Relaxed structures from a DFT study of gaseous ReI4; name: rhenium tetraiodide

They can include metastable forms and fragments. An ion may have rearranged or come apart. Learned potentials proposed many of the starting structures.

The neutral form of ReI4 (4 I and 1 Re atoms, quartet), relaxed in ωB97X-D3(BJ):
5
pbc="F F F"
Re 0.001 -0.001 -0.002
I -2.505 -0.351 -0.047
I 1.015 0.665 2.219
I 0.037 1.736 -1.843
I 1.452 -2.049 -0.327

The cation of ReI4 (4 I and 1 Re atoms, charge +1, triplet), relaxed in ωB97X-D3(BJ):
5
pbc="F F F"
Re 0.001 0 0
I -2.412 -0.468 0.211
I 0.872 0.815 2.16
I 0.352 1.721 -1.733
I 1.187 -2.068 -0.638

The anion of ReI4 (4 I and 1 Re atoms, charge -1, quintet), relaxed in ωB97X-D3(BJ):
5
pbc="F F F"
Re 0.001 0 0.003
I -2.193 -1.159 0.873
I 0.228 1.556 2.11
I 1.219 1.701 -1.59
I 0.746 -2.098 -1.397
